Relaxed point defects in HfVB4 (P6/mmm)

Each is one defect in a periodic cell, named by the atoms that it adds and removes. Nearby atoms may have rearranged, and its site needn't be the most stable one. Unless it was free, the lattice is the bulk crystal's, which may come from another functional.

Ga in place of one Hf atom (B64GaHf15V16, net moment 0.1 μB), relaxed in r2SCAN:
96
Lattice="1.5323 7.9619 -6.5003 1.5323 7.9619 6.5003 7.6613 -2.654 6.5003" pbc="T T T"
B 1.534 6.21 -4.716
B 3.054 7.087 -4.715
V 3.07 5.304 -3.238
V 1.535 7.963 -3.205
B 1.534 4.415 -1.741
B 1.536 6.188 -1.737
B 4.608 6.19 -1.741
B 3.072 7.075 -1.737
B 6.141 7.073 -1.747
B 3.072 8.851 -1.737
B 4.602 9.734 -1.74
B 3.067 12.398 -1.747
Ga 0.003 0.002 0.002
Hf 1.518 2.622 0.001
Hf 4.599 2.655 0.001
Hf 3.072 5.302 0.001
Hf 6.169 5.307 0.001
Hf 1.535 7.963 0.001
Hf 4.611 7.959 0.001
Hf 3.069 10.629 0.001
B 4.595 0.889 1.746
B 6.132 1.776 1.746
B 3.067 3.535 1.746
B 1.534 4.415 1.743
B 4.604 4.422 1.746
B 1.536 6.188 1.739
B 4.608 6.19 1.743
B 3.072 7.075 1.739
B 6.141 7.073 1.748
B 6.138 8.844 1.745
B 3.072 8.851 1.739
B 4.602 9.734 1.742
B 7.665 9.725 1.745
B 4.599 11.509 1.745
B 3.067 12.398 1.748
B 6.126 12.391 1.745
B 1.525 0.88 1.786
B 3.061 1.767 1.753
B 6.138 3.544 1.753
B 7.674 4.431 1.785
B 7.677 6.186 1.784
B 9.196 7.063 1.785
V 3.07 5.304 3.24
V 1.535 7.963 3.206
V 4.615 7.96 3.241
V 3.072 10.632 3.241
V 6.132 10.617 3.248
V 3.082 -0.002 3.261
V 7.659 2.641 3.261
V 1.54 2.67 3.261
V 4.599 2.655 3.254
V 6.116 5.313 3.261
V 7.661 7.969 3.262
B 1.534 6.21 4.718
B 3.054 7.087 4.717
B 3.057 8.842 4.716
B 4.593 9.729 4.749
B 7.67 11.506 4.749
B 9.207 12.393 4.717
B 4.606 0.882 4.758
B 7.664 0.875 4.753
B 6.132 1.763 4.757
B 3.066 3.548 4.758
B 6.129 3.539 4.76
B 4.593 4.429 4.757
B 7.659 4.422 4.763
B 4.59 6.2 4.753
B 7.659 6.198 4.763
B 6.123 7.083 4.759
B 9.195 7.085 4.763
B 6.127 8.851 4.757
B 9.197 8.858 4.759
B 7.664 9.738 4.756
B 4.599 11.497 4.757
B 6.136 12.384 4.756
Hf 6.153 -0.035 6.501
Hf 7.662 2.643 6.501
Hf 4.599 2.655 6.501
Hf 3.046 5.346 6.501
Hf 6.12 5.314 6.501
Hf 4.562 7.965 6.501
Hf 7.659 7.971 6.501
Hf 9.213 10.651 6.501
B 7.664 0.875 8.249
B 6.129 3.539 8.243
B 7.659 4.422 8.239
B 4.59 6.2 8.249
B 7.659 6.198 8.239
B 6.123 7.083 8.243
B 9.195 7.085 8.239
B 9.197 8.858 8.243
V 7.659 2.641 9.741
V 6.117 5.313 9.741
V 7.661 7.969 9.74
B 7.677 6.186 11.218
B 9.196 7.063 11.218

Ga in place of one V atom (B64GaHf16V15, net moment 1.1 μB), relaxed in r2SCAN:
96
Lattice="1.5323 7.9619 -6.5003 1.5323 7.9619 6.5003 7.6613 -2.654 6.5003" pbc="T T T"
B 1.535 6.189 -4.771
B 3.071 7.077 -4.771
Ga 1.533 7.962 -3.249
B 1.535 4.429 -1.744
B 1.535 6.189 -1.727
B 4.596 6.197 -1.744
B 3.071 7.077 -1.727
B 6.129 7.08 -1.744
B 3.072 8.851 -1.729
B 4.596 9.731 -1.743
B 3.067 12.383 -1.744
Hf 1.538 2.658 -0.008
Hf 4.6 2.656 0.007
Hf 3.068 5.309 0.004
Hf 6.127 5.309 -0.008
Hf 1.535 7.963 0.043
Hf 4.603 7.964 0.01
Hf 3.07 10.62 0.01
B 1.54 0.889 1.73
B 4.6 0.89 1.745
B 3.064 1.769 1.744
B 6.128 1.772 1.745
B 3.07 3.538 1.745
B 6.135 3.542 1.745
B 1.535 4.422 1.746
B 4.599 4.421 1.745
B 7.658 4.421 1.731
B 4.602 6.193 1.746
B 7.66 6.196 1.729
B 6.136 7.076 1.746
B 9.196 7.083 1.729
B 6.132 8.848 1.749
B 4.602 9.734 1.75
B 7.664 9.732 1.748
B 4.599 11.503 1.749
B 3.067 12.391 1.746
B 6.132 12.387 1.748
B 1.537 6.19 1.758
B 3.07 7.075 1.758
B 3.071 8.85 1.761
V 3.081 0 3.251
V 6.125 0.014 3.251
V 7.658 2.641 3.251
V 1.541 2.669 3.251
V 4.599 2.655 3.251
V 3.075 5.297 3.251
V 6.116 5.312 3.251
V 1.535 7.963 3.251
V 4.598 7.963 3.251
V 7.659 7.974 3.251
V 3.066 10.616 3.251
V 6.133 10.618 3.251
V 4.606 13.262 3.251
B 1.537 6.19 4.745
B 3.07 7.074 4.745
B 3.071 8.85 4.741
B 9.193 12.384 4.741
B 4.599 0.89 4.757
B 7.664 0.889 4.756
B 6.128 1.772 4.757
B 3.07 3.538 4.757
B 6.135 3.542 4.757
B 4.599 4.421 4.757
B 7.658 4.421 4.771
B 4.602 6.193 4.756
B 7.66 6.196 4.773
B 6.136 7.077 4.756
B 9.196 7.083 4.773
B 6.132 8.848 4.754
B 9.197 8.843 4.756
B 4.602 9.734 4.752
B 7.664 9.732 4.754
B 4.599 11.503 4.754
B 7.662 11.501 4.752
B 6.132 12.387 4.754
Hf 6.131 0.002 6.498
Hf 4.6 2.656 6.495
Hf 7.661 2.652 6.51
Hf 3.068 5.309 6.498
Hf 6.127 5.309 6.51
Hf 1.535 7.963 6.459
Hf 4.603 7.964 6.492
Hf 7.664 7.964 6.504
Hf 9.193 10.614 6.492
B 7.664 0.882 8.246
B 4.596 6.197 8.246
B 6.129 7.08 8.246
B 9.197 8.851 8.246
B 6.13 3.539 8.25
B 7.66 4.423 8.261
B 7.661 6.198 8.258
B 9.194 7.083 8.258
V 7.665 2.656 9.751
V 6.132 5.31 9.751
B 7.661 6.198 11.245
B 9.194 7.083 11.245

Ga in place of one B atom (B63GaHf16V16), relaxed in r2SCAN:
96
Lattice="1.5323 7.9619 -6.5003 1.5323 7.9619 6.5003 7.6613 -2.654 6.5003" pbc="T T T"
B 1.536 6.183 -4.76
B 3.087 7.044 -4.754
V 3.056 5.311 -3.246
V 1.53 7.829 -3.198
B 3.07 8.848 -1.756
B 1.535 4.423 -1.748
B 1.536 6.184 -1.733
B 4.599 6.19 -1.75
B 3.073 7.074 -1.742
B 6.13 7.073 -1.746
B 4.607 9.73 -1.739
B 3.069 12.395 -1.739
Hf 1.569 2.675 -0.038
Hf 3.068 5.316 -0.001
Hf 6.114 5.299 -0.014
Hf 1.535 7.969 -0.008
Hf 4.591 7.965 -0.003
Hf 3.067 10.617 -0.005
B 1.695 0.793 1.747
B 4.624 0.88 1.747
B 3.107 1.768 1.746
B 3.073 3.543 1.739
B 6.121 3.519 1.749
B 4.598 4.424 1.745
B 7.644 4.39 1.745
B 1.552 4.46 1.746
B 7.504 6.102 1.743
B 1.542 6.219 1.747
B 4.576 6.195 1.749
B 6.091 7.079 1.745
B 3.066 8.852 1.749
B 6.123 8.854 1.74
B 4.592 9.737 1.744
B 7.644 9.767 1.746
B 3.067 12.378 1.744
B 6.138 1.761 1.751
B 3.062 7.089 1.751
Ga 9.197 7.079 1.84
B 4.599 11.502 1.75
B 6.131 12.386 1.752
V 3.098 -0.014 3.259
V 1.656 2.725 3.303
V 4.592 2.655 3.257
V 7.678 2.656 3.255
V 3.063 5.303 3.257
V 6.106 5.295 3.258
V 4.607 7.975 3.255
V 7.545 8.026 3.302
V 3.07 10.619 3.252
V 6.127 10.607 3.254
B 6.132 1.775 4.746
B 6.127 3.538 4.75
B 7.663 6.193 4.745
B 3.071 7.077 4.746
B 9.197 7.079 4.715
B 9.198 8.85 4.744
B 4.603 11.504 4.747
B 6.129 12.385 4.747
B 4.602 0.887 4.751
B 7.663 0.888 4.75
B 3.08 3.548 4.772
B 4.6 4.425 4.758
B 7.656 4.421 4.759
B 1.537 6.196 4.75
B 4.595 6.191 4.75
B 6.125 7.074 4.759
B 3.069 8.846 4.75
B 6.123 8.854 4.767
B 4.598 9.733 4.752
B 7.663 9.74 4.759
B 7.66 11.504 4.75
B 9.191 12.388 4.754
Hf 6.097 0.021 6.462
Hf 4.597 2.661 6.501
Hf 7.663 2.673 6.488
Hf 3.071 5.304 6.501
Hf 6.134 5.31 6.498
Hf 1.534 7.924 6.462
Hf 4.614 7.953 6.489
Hf 7.669 7.96 6.492
Hf 6.137 10.615 6.5
Hf 9.193 10.609 6.497
B 7.663 1.072 8.247
B 6.123 3.56 8.248
B 7.664 4.432 8.246
B 4.613 6.176 8.248
B 7.668 6.197 8.243
B 6.138 7.075 8.246
B 9.197 7.079 8.246
B 9.199 8.845 8.25
V 7.666 2.689 9.759
V 6.142 5.315 9.752
V 9.185 5.313 9.753
V 7.662 7.952 9.753
B 7.662 6.193 11.256
B 9.196 7.079 11.254
